Relaxed structures from a DFT study of an O vacancy holding one H in amorphous In-Ga oxide (In:Ga = 1:5)

They can include metastable forms and reference structures, such as a clean host or a free molecule. Learned potentials proposed many of the starting structures, and made any amorphous part.

A periodic cell (Ga60HIn12O107, charge +1), relaxed in r2SCAN:
180
Lattice="13.0567 0 0 0 13.0567 0 0 0 13.0567" pbc="T T T"
Ga 11.194 1.394 0.087
O 5.189 10.556 0.137
O 12.406 10.248 0.235
In 1.067 11.416 0.162
Ga 9.666 5.284 0.433
O 1.615 0.353 0.477
In 7.167 10.345 0.638
O 12.81 2.426 0.657
O 6.029 5.404 0.672
Ga 12.237 4.132 0.892
O 12.857 7.466 0.888
O 9.845 8.623 0.944
O 4.383 0.327 0.977
Ga 5.15 2.008 1.216
Ga 2.345 3.973 1.177
O 3.397 5.428 1.224
Ga 2.99 8.737 1.544
Ga 9.533 12.015 1.523
O 10.738 0.39 1.575
O 0.719 4.84 1.574
O 2.217 10.364 1.702
Ga 2.748 0.791 1.782
O 8.637 6.16 1.847
O 4.545 7.794 1.843
O 3.433 2.566 1.946
O 10.716 4.495 1.89
In 11.584 9.254 1.91
O 7.769 12.087 2.068
Ga 6.863 5.51 2.294
Ga 0.514 6.608 2.324
Ga 8.822 7.936 2.333
O 7.319 9.028 2.277
O 6.348 1.711 2.572
O 2.086 7.517 2.628
O 10.64 11.035 2.598
O 0.281 11.876 2.627
Ga 3.443 6.268 2.887
Ga 11.732 12.628 3.043
O 7.689 4.036 3.062
Ga 5.79 8.337 3.086
Ga 1.129 10.393 3.245
Ga 6.953 0.051 3.316
O 13.012 8.932 3.386
O 5.131 4.563 3.494
O 2.586 0.371 3.552
In 9.634 4.462 3.615
O 2.37 4.813 3.625
O 10.136 8.065 3.583
O 12.626 1.318 3.691
O 6.598 6.757 3.658
O 5.374 12.257 3.756
Ga 6.301 3.085 3.893
O 13 6.202 4.037
O 4.822 9.401 4.187
Ga 4.21 0.438 4.486
Ga 1.18 1.145 4.521
Ga 3.494 3.618 4.491
O 4.007 6.963 4.524
O 4.693 2.174 4.649
O 10.711 12.98 4.599
O 9.717 2.615 4.673
O 2.218 10.244 4.662
Ga 0.811 4.563 4.761
Ga 11.364 1.843 4.946
O 7.54 0.68 4.984
O 1.806 2.803 5.023
O 12.127 3.826 5.018
Ga 5.378 5.8 4.994
Ga 12.948 7.819 5.023
Ga 5.074 10.91 5.195
Ga 3.265 8.6 5.276
Ga 10.004 8.716 5.263
O 9.613 5.371 5.509
O 9.144 10.311 5.559
O 6.901 3.351 5.676
O 11.765 9.104 5.736
Ga 8.34 2.185 5.8
O 1.565 7.856 5.819
Ga 9.998 11.919 5.87
O 0.986 0.015 5.977
O 4.338 4.48 5.971
O 4.138 12.514 6.009
O 6.685 10.948 6.07
Ga 11.313 4.95 6.291
O 6.47 6.285 6.401
In 2.22 11.39 6.436
O 1.558 4.958 6.514
O 8.788 7.92 6.496
O 3.877 9.957 6.488
Ga 8.308 6.095 6.639
O 12.079 6.603 6.616
O 11.481 1.392 6.761
Ga 5.271 3.092 6.852
Ga 7.798 9.595 6.875
In 6.844 12.822 6.877
Ga 2.021 6.657 7.142
O 3.722 7.292 7.22
O 8.898 12.739 7.185
O 3.563 2.332 7.325
Ga 12.134 9.994 7.326
Ga 0.028 0.686 7.401
O 11.121 11.517 7.355
Ga 2.166 3.476 7.459
O 6.031 1.495 7.588
O 8.836 2.382 7.623
Ga 5.485 7.261 7.644
O 0.837 10.258 7.625
O 6.23 8.929 7.685
O 0.752 2.371 7.871
O 11.292 4.149 7.896
Ga 10.669 2.483 8.092
O 8.329 5.09 8.209
In 4.155 0.647 8.393
Ga 12.134 7.001 8.441
O 8.839 10.114 8.408
In 4.583 10.155 8.421
O 2.975 12.005 8.395
O 5.859 3.921 8.489
O 11.431 8.748 8.545
Ga 9.59 11.804 8.623
O 5.658 12.064 8.587
Ga 7.618 3.329 8.693
O 0.93 6.693 8.698
O 0.284 12.76 8.898
O 2.479 4.201 9.259
O 5.715 6.849 9.402
Ga 9.764 8.857 9.393
In 1.546 10.961 9.515
O 11.583 1.717 9.553
Ga 0.156 2.629 9.584
O 10.96 6.377 9.728
O 3.065 9.531 9.722
O 8.278 7.83 9.813
Ga 5.475 5.099 9.858
Ga 1.413 5.516 10.046
O 8.151 12.212 10.016
In 8.799 5.835 10.101
Ga 6.456 11.669 10.197
O 10.622 12.011 10.18
O 4.318 1.816 10.255
O 13.026 4.32 10.304
O 5.79 9.96 10.313
Ga 12.225 12.908 10.326
O 7.548 2.305 10.365
O 9.839 3.877 10.374
O 1.477 1.895 10.634
Ga 6.593 8.238 10.683
Ga 3.066 3.131 10.813
Ga 11.368 4.894 10.765
O 7.017 4.949 10.874
O 0.125 11.195 11.006
Ga 5.949 1.637 11.078
O 0.086 8.275 11.063
O 10.366 9.294 11.117
O 4.313 4.599 11.191
Ga 12.148 9.695 11.533
Ga 9.27 12.332 11.45
O 5.796 12.85 11.512
Ga 9.097 2.664 11.562
In 3.917 9.479 11.62
O 1.894 6.065 11.7
O 5.123 7.776 11.76
O 12.449 0.569 12.002
O 2.913 11.406 11.981
O 9.49 0.947 12.118
O 9.222 6.476 12.109
O 7.593 8.951 12.167
Ga 9.293 8.3 12.288
Ga 0.95 1.719 12.432
Ga 0.918 7.487 12.438
O 2.327 3.095 12.608
Ga 6.796 4.285 12.563
O 11.422 5.09 12.589
In 4.061 6.262 12.564
O 5.905 2.589 12.707
H 10.683 2.838 12.671
Ga 4.451 12.15 12.691
O 2.609 8.287 12.852
O 8.985 11.32 12.939
O 8.535 3.815 12.96

A periodic cell (Ga60HIn12O107, charge +1), relaxed in HSE06:
180
Lattice="13.0567 0 0 0 13.0567 0 0 0 13.0567" pbc="T T T"
Ga 11.192 1.392 0.095
O 5.223 10.562 0.113
O 12.45 10.244 0.231
In 1.104 11.404 0.151
Ga 9.664 5.28 0.445
O 1.612 0.349 0.463
In 7.181 10.341 0.631
O 12.809 2.423 0.656
O 6.021 5.387 0.684
Ga 12.227 4.118 0.919
O 12.881 7.459 0.894
O 9.865 8.619 0.938
O 4.387 0.331 0.97
Ga 5.161 2.005 1.214
Ga 2.35 3.986 1.155
O 3.379 5.455 1.213
Ga 2.979 8.727 1.541
Ga 9.53 12.02 1.519
O 10.734 0.385 1.577
O 0.719 4.822 1.59
O 2.209 10.354 1.707
Ga 2.75 0.809 1.755
O 8.618 6.177 1.826
O 3.441 2.574 1.898
O 10.709 4.508 1.916
O 4.537 7.8 1.856
In 11.596 9.259 1.893
O 7.776 12.098 2.07
Ga 6.861 5.528 2.301
Ga 0.527 6.593 2.326
Ga 8.826 7.944 2.32
O 7.322 9.034 2.264
O 6.359 1.729 2.573
O 2.089 7.515 2.638
O 10.646 11.031 2.57
O 0.278 11.883 2.657
Ga 3.452 6.271 2.897
Ga 11.724 12.62 3.044
O 7.683 4.062 3.086
Ga 5.79 8.357 3.076
Ga 1.114 10.392 3.238
Ga 6.965 0.066 3.315
O 13 8.935 3.384
O 2.584 0.399 3.524
O 5.133 4.593 3.499
In 9.629 4.434 3.631
O 2.384 4.824 3.64
O 10.116 8.07 3.584
O 12.615 1.312 3.698
O 6.585 6.78 3.656
O 5.391 12.277 3.75
Ga 6.284 3.105 3.893
O 13.014 6.204 4.04
O 4.805 9.431 4.151
Ga 4.204 0.44 4.459
Ga 1.177 1.145 4.505
Ga 3.484 3.626 4.52
O 4.003 6.987 4.543
O 4.674 2.179 4.615
O 10.709 12.962 4.604
O 9.716 2.605 4.689
O 2.196 10.241 4.658
Ga 0.813 4.562 4.768
Ga 11.359 1.828 4.948
O 7.557 0.659 4.991
O 1.796 2.806 5.003
O 12.129 3.829 5.018
Ga 5.374 5.819 5
Ga 12.956 7.815 5.023
Ga 3.237 8.635 5.224
Ga 5.068 10.916 5.181
Ga 9.995 8.716 5.259
O 9.61 5.36 5.509
O 9.134 10.306 5.564
O 6.891 3.322 5.673
O 11.758 9.081 5.74
Ga 8.331 2.17 5.804
O 1.573 7.856 5.827
Ga 9.988 11.911 5.876
O 1.002 0.03 5.972
O 4.361 4.476 5.97
O 4.106 12.482 5.954
O 6.667 10.936 6.08
Ga 11.312 4.943 6.287
O 6.476 6.279 6.407
In 2.218 11.393 6.422
O 1.577 4.954 6.514
O 8.783 7.917 6.489
O 3.866 9.935 6.478
Ga 8.314 6.095 6.639
O 12.08 6.588 6.622
O 11.496 1.384 6.757
Ga 5.28 3.09 6.864
Ga 7.794 9.583 6.88
In 6.843 12.803 6.876
Ga 2.029 6.655 7.149
O 8.888 12.724 7.193
O 3.563 2.35 7.334
O 3.726 7.226 7.33
Ga 12.126 9.981 7.322
Ga 0.052 0.702 7.397
O 11.101 11.491 7.355
Ga 2.166 3.487 7.482
O 5.987 1.452 7.552
O 8.834 2.38 7.624
O 0.824 10.284 7.611
Ga 5.493 7.241 7.665
O 6.223 8.915 7.682
O 0.751 2.384 7.88
O 11.275 4.136 7.884
Ga 10.676 2.469 8.076
O 8.344 5.105 8.222
In 4.147 0.655 8.391
Ga 12.129 6.984 8.441
In 4.587 10.141 8.4
O 8.841 10.097 8.409
O 2.953 12.042 8.363
O 5.891 3.9 8.498
O 11.432 8.733 8.541
Ga 9.582 11.788 8.625
O 5.639 12.046 8.581
Ga 7.66 3.352 8.714
O 0.921 6.679 8.697
O 0.27 12.773 8.893
O 2.461 4.196 9.277
O 5.78 6.828 9.415
Ga 9.777 8.858 9.402
O 11.582 1.725 9.545
In 1.538 10.99 9.483
Ga 0.15 2.638 9.59
O 10.964 6.364 9.735
O 3.074 9.595 9.72
O 8.302 7.835 9.845
Ga 5.503 5.086 9.864
O 8.14 12.185 10.019
Ga 1.403 5.519 10.052
In 8.806 5.843 10.115
O 4.319 1.822 10.248
Ga 6.441 11.663 10.188
O 10.611 12.027 10.176
O 13.016 4.326 10.312
O 5.795 9.949 10.307
Ga 12.214 12.919 10.32
O 7.552 2.302 10.366
O 9.835 3.885 10.402
O 1.466 1.899 10.635
Ga 6.599 8.238 10.696
Ga 3.061 3.129 10.811
Ga 11.364 4.897 10.791
O 7.037 4.928 10.884
O 0.135 11.199 10.989
Ga 5.947 1.643 11.071
O 0.085 8.272 11.073
O 10.383 9.296 11.122
O 4.317 4.604 11.178
Ga 9.26 12.343 11.444
Ga 12.167 9.702 11.531
O 5.785 12.857 11.49
Ga 9.085 2.668 11.574
In 3.92 9.484 11.609
O 1.903 6.08 11.694
O 5.104 7.774 11.745
O 12.434 0.586 11.99
O 2.936 11.398 12.007
O 9.497 0.954 12.105
O 9.249 6.472 12.111
O 7.6 8.93 12.185
Ga 9.306 8.294 12.284
Ga 0.94 1.718 12.427
Ga 0.927 7.495 12.441
In 4.057 6.256 12.547
O 2.311 3.107 12.592
Ga 6.798 4.281 12.576
O 11.419 5.072 12.615
O 5.91 2.584 12.703
H 10.653 2.846 12.748
Ga 4.474 12.15 12.694
O 2.609 8.309 12.845
O 8.97 11.337 12.935
O 8.533 3.814 12.974

A periodic cell (Ga60HIn12O107, charge +1), relaxed in r2SCAN:
180
Lattice="13.0567 0 0 0 13.0567 0 0 0 13.0567" pbc="T T T"
Ga 11.47 1.174 0.121
O 5.137 10.616 0.085
O 12.498 10.296 0.184
Ga 9.61 5.263 0.419
In 1.072 11.597 0.416
O 12.744 2.462 0.46
O 1.919 0.489 0.574
O 6.021 5.508 0.583
In 7.093 10.294 0.636
Ga 6.582 1.262 0.71
O 4.76 0.454 0.919
Ga 12.207 4.169 0.885
O 12.833 7.457 0.912
O 9.833 8.651 0.954
Ga 2.32 4.053 1.195
O 3.326 5.542 1.217
O 10.753 0.301 1.543
Ga 2.995 8.771 1.545
Ga 9.543 11.898 1.527
O 0.666 4.868 1.573
Ga 3.181 1.075 1.762
O 8.621 6.177 1.829
In 11.631 9.239 1.84
O 2.259 10.398 1.768
O 10.681 4.469 1.871
O 4.553 7.846 1.853
O 7.766 12.066 2.024
Ga 6.804 5.521 2.248
O 3.07 2.799 2.303
O 7.306 9.039 2.299
Ga 0.511 6.63 2.371
Ga 8.813 7.941 2.352
O 6.769 1.552 2.507
O 10.659 10.99 2.628
O 0.265 11.847 2.582
O 2.062 7.595 2.657
O 7.7 4.029 2.918
Ga 3.425 6.346 2.896
Ga 5.784 8.333 3.137
Ga 11.722 12.581 3.119
O 5.194 4.582 3.345
Ga 1.13 10.365 3.267
O 2.696 0.34 3.442
O 12.97 8.951 3.406
Ga 7.097 12.997 3.447
In 9.594 4.477 3.597
O 6.631 6.756 3.646
O 10.101 8.072 3.621
O 12.63 1.276 3.651
Ga 6.333 3.035 3.7
O 2.357 4.972 3.681
O 5.478 12.21 3.803
O 12.959 6.216 4.062
Ga 3.479 3.534 4.168
O 4.826 9.425 4.213
Ga 4.258 0.386 4.447
Ga 1.262 1.143 4.372
O 4.78 2.119 4.404
O 4.077 7.006 4.51
O 9.77 2.599 4.599
O 2.208 10.234 4.68
O 10.782 12.932 4.704
Ga 0.851 4.577 4.78
O 1.822 2.811 4.921
Ga 5.387 5.742 4.934
Ga 11.437 1.885 4.953
O 12.168 3.811 5.049
O 7.728 0.549 5.07
Ga 12.917 7.825 5.06
Ga 5.103 10.903 5.249
Ga 3.267 8.6 5.287
Ga 9.998 8.774 5.278
O 6.927 3.287 5.518
O 9.609 5.351 5.503
Ga 8.391 2.178 5.733
O 9.187 10.371 5.668
O 4.342 4.39 5.772
O 1.558 7.855 5.816
O 11.757 9.127 5.785
O 1.03 0.061 5.898
O 4.14 12.519 5.999
O 6.713 10.946 6.116
Ga 10.044 11.97 6.055
Ga 11.312 4.933 6.297
O 6.462 6.253 6.368
In 2.207 11.411 6.411
O 1.565 4.973 6.53
O 8.78 7.948 6.507
O 3.864 9.962 6.497
Ga 8.31 6.123 6.617
O 12.063 6.592 6.631
Ga 5.295 3.082 6.717
O 11.527 1.403 6.774
Ga 7.809 9.61 6.939
In 6.905 12.812 6.941
O 3.586 2.335 7.211
Ga 2.005 6.672 7.153
O 3.714 7.298 7.221
Ga 0.12 0.74 7.352
Ga 2.237 3.511 7.429
Ga 12.1 9.984 7.41
O 8.927 12.773 7.358
O 6.028 1.496 7.501
O 8.883 2.425 7.542
Ga 5.489 7.243 7.609
O 0.809 10.299 7.589
O 11.102 11.515 7.588
O 6.217 8.917 7.692
O 0.82 2.412 7.854
O 11.298 4.144 7.916
Ga 10.7 2.466 8.121
O 8.357 5.124 8.188
In 4.141 0.653 8.287
O 5.88 3.945 8.365
In 4.532 10.122 8.424
O 2.942 12.027 8.362
Ga 12.104 6.957 8.464
O 8.806 10.145 8.502
Ga 7.649 3.363 8.597
O 11.383 8.689 8.566
O 5.609 12.055 8.556
O 0.911 6.701 8.707
Ga 9.526 11.846 8.836
O 0.334 12.912 8.92
O 2.521 4.238 9.25
O 5.699 6.831 9.378
Ga 9.728 8.847 9.421
In 1.484 11.021 9.474
O 11.642 1.767 9.618
Ga 0.249 2.597 9.579
O 10.951 6.286 9.746
O 2.99 9.593 9.744
Ga 5.492 5.068 9.783
O 8.245 7.81 9.819
Ga 1.408 5.523 10.046
O 4.317 1.884 10.118
In 8.809 5.823 10.11
O 8.011 12.163 10.111
O 7.543 2.247 10.183
Ga 6.311 11.655 10.201
O 0.001 4.289 10.301
O 5.713 9.934 10.298
Ga 12.189 12.891 10.318
O 9.758 3.767 10.384
O 10.38 12.484 10.418
O 12.818 11.072 10.585
O 1.566 1.919 10.661
Ga 11.34 4.732 10.684
Ga 6.547 8.225 10.664
Ga 3.115 3.173 10.807
O 7.034 4.884 10.807
Ga 5.927 1.655 10.928
O 0.022 8.193 11.097
O 10.33 9.285 11.136
O 4.381 4.596 11.182
O 5.636 12.882 11.438
Ga 12.131 9.659 11.517
Ga 8.848 2.619 11.579
In 3.845 9.52 11.631
Ga 8.916 12.541 11.638
O 1.909 6.065 11.701
O 5.057 7.809 11.723
O 2.792 11.453 12.049
O 12.736 0.309 12.097
H 10.385 1.8 12.148
O 9.204 6.479 12.115
O 7.541 8.925 12.171
Ga 9.255 8.303 12.304
O 8.138 0.965 12.547
Ga 1.137 1.716 12.462
Ga 6.706 4.303 12.516
O 11.296 4.874 12.521
In 4.072 6.266 12.548
Ga 0.919 7.479 12.459
O 5.967 2.563 12.582
O 2.414 3.138 12.646
Ga 4.344 12.224 12.711
O 2.574 8.32 12.868
O 8.974 11.272 12.938
O 8.469 3.811 12.968

A periodic cell (Ga60HIn12O107, charge +1), relaxed in HSE06:
180
Lattice="13.0567 0 0 0 13.0567 0 0 0 13.0567" pbc="T T T"
Ga 11.464 1.172 0.126
O 5.189 10.628 0.071
O 12.543 10.305 0.178
Ga 9.602 5.264 0.425
O 12.728 2.463 0.467
In 1.118 11.584 0.46
O 1.897 0.497 0.576
O 6.013 5.505 0.583
In 7.119 10.285 0.646
Ga 6.58 1.288 0.708
O 4.762 0.475 0.918
Ga 12.194 4.162 0.904
O 12.848 7.466 0.911
O 9.857 8.643 0.959
Ga 2.319 4.068 1.184
O 3.321 5.56 1.2
O 10.762 0.293 1.547
Ga 2.988 8.757 1.545
Ga 9.555 11.895 1.531
O 0.659 4.869 1.565
Ga 3.171 1.093 1.743
O 8.601 6.186 1.809
In 11.659 9.246 1.816
O 2.27 10.382 1.801
O 10.672 4.483 1.888
O 4.546 7.858 1.873
O 7.795 12.031 2.057
Ga 6.8 5.522 2.246
O 3.07 2.811 2.28
Ga 8.823 7.938 2.348
O 7.309 9.025 2.295
Ga 0.509 6.621 2.367
O 6.794 1.545 2.502
O 2.054 7.583 2.644
O 10.686 10.979 2.605
O 0.278 11.829 2.606
O 7.698 4.034 2.922
Ga 3.42 6.347 2.892
Ga 5.787 8.335 3.144
Ga 11.731 12.566 3.124
O 5.199 4.574 3.337
Ga 1.137 10.345 3.291
O 2.7 0.353 3.421
O 12.962 8.948 3.405
Ga 7.111 12.989 3.446
In 9.582 4.451 3.604
O 6.615 6.749 3.643
O 10.075 8.053 3.639
O 12.631 1.259 3.659
Ga 6.331 3.031 3.697
O 2.362 4.966 3.67
O 5.497 12.201 3.801
O 12.969 6.212 4.06
Ga 3.484 3.529 4.154
O 4.856 9.4 4.265
Ga 4.264 0.372 4.417
Ga 1.268 1.14 4.365
O 4.776 2.105 4.366
O 4.066 6.996 4.509
O 9.773 2.591 4.61
O 2.216 10.216 4.697
O 10.784 12.909 4.705
Ga 0.862 4.569 4.777
Ga 11.442 1.878 4.947
O 1.826 2.808 4.894
Ga 5.382 5.74 4.924
O 12.176 3.808 5.043
O 7.734 0.535 5.074
Ga 12.915 7.817 5.055
Ga 3.282 8.583 5.328
Ga 9.984 8.765 5.282
Ga 5.103 10.902 5.258
O 6.924 3.258 5.511
O 9.599 5.341 5.495
Ga 8.389 2.162 5.734
O 9.173 10.361 5.674
O 4.36 4.373 5.753
O 1.549 7.852 5.822
O 11.745 9.104 5.788
O 1.043 0.071 5.896
O 4.127 12.5 5.959
O 6.701 10.947 6.148
Ga 10.032 11.957 6.053
Ga 11.308 4.928 6.28
O 6.456 6.249 6.366
In 2.212 11.415 6.401
O 1.584 4.967 6.524
O 8.769 7.942 6.511
O 3.86 9.969 6.521
Ga 8.304 6.121 6.612
O 12.061 6.577 6.629
Ga 5.298 3.079 6.72
O 11.54 1.402 6.761
In 6.902 12.808 6.947
Ga 7.805 9.603 6.951
Ga 1.995 6.668 7.149
O 3.585 2.353 7.228
O 3.708 7.302 7.197
Ga 0.134 0.751 7.345
Ga 12.09 9.974 7.402
O 8.918 12.761 7.359
O 5.995 1.469 7.477
O 8.88 2.42 7.543
Ga 2.233 3.517 7.451
Ga 5.483 7.242 7.607
O 0.794 10.321 7.573
O 11.082 11.494 7.581
O 6.211 8.912 7.699
O 0.815 2.422 7.862
O 11.279 4.139 7.892
Ga 10.706 2.46 8.099
O 8.359 5.135 8.194
In 4.131 0.668 8.292
O 2.911 12.078 8.335
O 5.899 3.93 8.366
In 4.547 10.132 8.428
Ga 12.094 6.944 8.455
O 8.81 10.136 8.51
Ga 7.674 3.379 8.605
O 11.377 8.677 8.56
O 5.589 12.06 8.568
O 0.904 6.69 8.702
Ga 9.52 11.839 8.834
O 0.31 12.924 8.913
O 2.505 4.242 9.262
O 5.689 6.822 9.37
Ga 9.735 8.848 9.434
In 1.471 11.048 9.437
O 11.63 1.779 9.604
Ga 0.233 2.604 9.582
O 10.95 6.277 9.744
Ga 5.503 5.063 9.776
O 8.25 7.814 9.84
O 3.006 9.672 9.755
O 4.314 1.892 10.119
Ga 1.394 5.526 10.051
In 8.811 5.831 10.113
O 8.005 12.155 10.115
O 7.538 2.26 10.185
Ga 6.303 11.664 10.206
O 13.041 4.297 10.3
O 5.724 9.939 10.302
Ga 12.176 12.898 10.315
O 9.748 3.784 10.402
O 10.369 12.488 10.41
O 12.825 11.084 10.57
O 1.55 1.934 10.665
Ga 11.331 4.739 10.706
Ga 6.552 8.235 10.68
Ga 3.106 3.175 10.809
O 7.038 4.894 10.808
Ga 5.922 1.667 10.926
O 0.028 8.205 11.104
O 10.348 9.28 11.143
O 4.38 4.602 11.168
O 5.632 12.898 11.431
Ga 12.152 9.677 11.512
Ga 8.835 2.63 11.582
In 3.852 9.536 11.636
Ga 8.909 12.549 11.634
O 1.914 6.085 11.692
O 5.045 7.815 11.713
O 12.714 0.341 12.076
O 9.226 6.478 12.111
O 2.825 11.448 12.114
H 10.363 1.786 12.158
O 7.556 8.912 12.19
Ga 9.272 8.297 12.309
O 8.125 0.971 12.542
Ga 1.117 1.719 12.46
Ga 6.706 4.316 12.513
O 11.289 4.864 12.54
In 4.073 6.262 12.528
Ga 0.929 7.494 12.459
O 5.971 2.577 12.575
O 2.398 3.144 12.64
Ga 4.381 12.226 12.728
O 2.576 8.346 12.863
O 8.97 11.291 12.942
O 8.461 3.816 12.971

A periodic cell (Ga60HIn12O107, net moment 1 μB), relaxed in r2SCAN:
180
Lattice="13.0567 0 0 0 13.0567 0 0 0 13.0567" pbc="T T T"
O 5.017 10.57 0.1
O 12.527 10.246 0.171
O 12.653 2.377 0.332
O 10.029 0.25 0.356
Ga 9.635 5.241 0.353
In 1.08 11.562 0.396
Ga 11.774 0.732 0.529
O 1.856 0.485 0.623
O 6.071 5.56 0.558
In 6.982 10.196 0.562
Ga 6.365 1.338 0.8
Ga 12.193 4.075 0.829
O 4.649 0.419 0.922
O 12.805 7.42 0.913
O 9.843 8.684 0.94
Ga 2.331 4.026 1.193
O 3.339 5.517 1.216
Ga 9.414 11.842 1.37
Ga 2.974 8.766 1.513
O 0.644 4.79 1.554
Ga 3.116 1.043 1.805
O 10.673 4.401 1.811
O 8.69 6.164 1.841
In 11.647 9.247 1.84
O 2.273 10.399 1.777
O 4.536 7.869 1.851
Ga 6.83 5.524 2.211
O 7.777 11.96 2.164
O 3.071 2.78 2.328
Ga 0.493 6.557 2.341
Ga 8.825 7.956 2.327
O 7.28 8.989 2.257
O 10.754 11.201 2.4
O 6.673 1.528 2.582
O 2.023 7.569 2.594
O 0.356 11.849 2.717
O 7.687 4.001 2.85
Ga 3.399 6.356 2.877
Ga 5.778 8.311 3.149
Ga 11.82 12.552 3.237
O 5.173 4.556 3.345
Ga 1.207 10.344 3.32
O 12.98 8.992 3.414
O 2.707 0.349 3.513
In 9.572 4.503 3.528
Ga 7.118 12.971 3.491
O 6.64 6.724 3.618
O 10.117 8.216 3.588
O 12.647 1.301 3.688
Ga 6.326 3.046 3.71
O 2.335 4.974 3.661
O 5.473 12.212 3.831
O 12.954 6.228 4.051
Ga 3.479 3.55 4.161
O 4.941 9.38 4.338
Ga 1.277 1.15 4.441
Ga 4.287 0.408 4.492
O 4.782 2.15 4.517
O 4.084 7.01 4.459
O 9.784 2.631 4.558
O 2.305 10.239 4.717
O 10.801 12.928 4.732
Ga 0.862 4.592 4.791
Ga 5.383 5.745 4.908
Ga 11.458 1.961 4.975
O 1.835 2.827 4.956
O 12.177 3.845 5.024
Ga 12.937 7.851 5.046
O 7.722 0.611 5.097
Ga 10.037 8.813 5.298
Ga 5.157 10.928 5.291
O 9.614 5.417 5.423
Ga 3.343 8.598 5.375
O 6.944 3.364 5.498
Ga 8.409 2.245 5.713
O 9.236 10.411 5.708
O 4.303 4.431 5.768
O 1.577 7.865 5.794
O 11.801 9.183 5.784
O 1.019 0.063 5.947
O 6.774 11.026 6.139
Ga 10.084 12.01 6.131
O 4.207 12.562 6.053
Ga 11.306 5.004 6.237
O 6.462 6.331 6.305
In 2.285 11.468 6.448
O 1.581 4.975 6.536
O 8.811 7.978 6.502
Ga 8.304 6.147 6.579
O 12.088 6.65 6.588
O 3.915 10.023 6.552
Ga 5.251 3.113 6.683
O 11.52 1.456 6.778
Ga 7.855 9.673 6.957
In 6.946 12.898 6.979
Ga 2.026 6.681 7.124
O 3.739 7.359 7.103
O 3.612 2.305 7.252
Ga 0.079 0.74 7.399
Ga 2.25 3.495 7.436
Ga 12.163 10.058 7.41
O 8.962 12.805 7.418
O 8.895 2.467 7.515
O 6.179 1.663 7.575
Ga 5.514 7.307 7.566
O 0.877 10.355 7.599
O 11.174 11.584 7.607
O 6.258 8.971 7.676
O 11.313 4.22 7.844
O 0.821 2.417 7.853
Ga 10.694 2.561 8.131
O 8.282 5.106 8.104
O 5.784 4.07 8.301
Ga 12.15 7.028 8.425
O 3.023 12.099 8.424
In 4.234 0.73 8.477
Ga 7.476 3.27 8.475
O 11.423 8.758 8.542
In 4.623 10.22 8.457
O 8.821 10.208 8.551
O 5.712 12.13 8.571
O 0.958 6.735 8.685
Ga 9.504 11.913 8.947
O 0.36 12.939 8.976
O 2.548 4.245 9.232
O 5.662 6.893 9.332
Ga 9.761 8.868 9.409
In 1.559 11.072 9.502
O 11.639 1.8 9.583
Ga 0.245 2.611 9.583
O 10.966 6.394 9.677
O 3.049 9.609 9.704
Ga 5.473 5.121 9.772
O 8.262 7.83 9.754
Ga 1.444 5.534 10.025
In 8.79 5.836 10.005
O 4.457 1.978 10.204
O 7.467 2.418 10.185
O 9.83 3.942 10.229
O 0.012 4.335 10.244
Ga 6.407 11.694 10.245
O 8.046 12.387 10.196
O 5.803 9.963 10.309
Ga 12.199 12.809 10.353
O 12.861 10.993 10.549
O 10.436 12.368 10.489
O 1.599 1.945 10.636
Ga 11.383 4.878 10.649
Ga 6.546 8.194 10.63
Ga 3.168 3.19 10.828
O 6.993 5.054 10.827
O 13.043 8.113 11.093
O 10.337 9.268 11.137
Ga 6.051 1.579 11.151
O 4.346 4.673 11.161
Ga 8.96 2.738 11.334
O 5.337 12.805 11.267
H 9.85 1.492 11.456
Ga 12.143 9.615 11.493
In 3.826 9.507 11.604
O 1.906 6.045 11.705
O 5.018 7.812 11.675
Ga 8.957 12.769 11.818
O 2.707 11.432 12.014
O 12.85 0.194 12.104
O 9.28 6.467 12.057
O 7.494 8.732 12.198
Ga 9.258 8.284 12.29
Ga 1.136 1.685 12.422
O 7.453 0.81 12.46
Ga 6.725 4.313 12.486
O 11.345 4.887 12.486
Ga 0.9 7.438 12.463
In 4.095 6.271 12.561
O 5.783 2.71 12.7
O 2.406 3.111 12.654
Ga 4.274 12.199 12.676
O 8.508 3.798 12.83
O 2.536 8.327 12.845
O 8.675 11.183 12.847
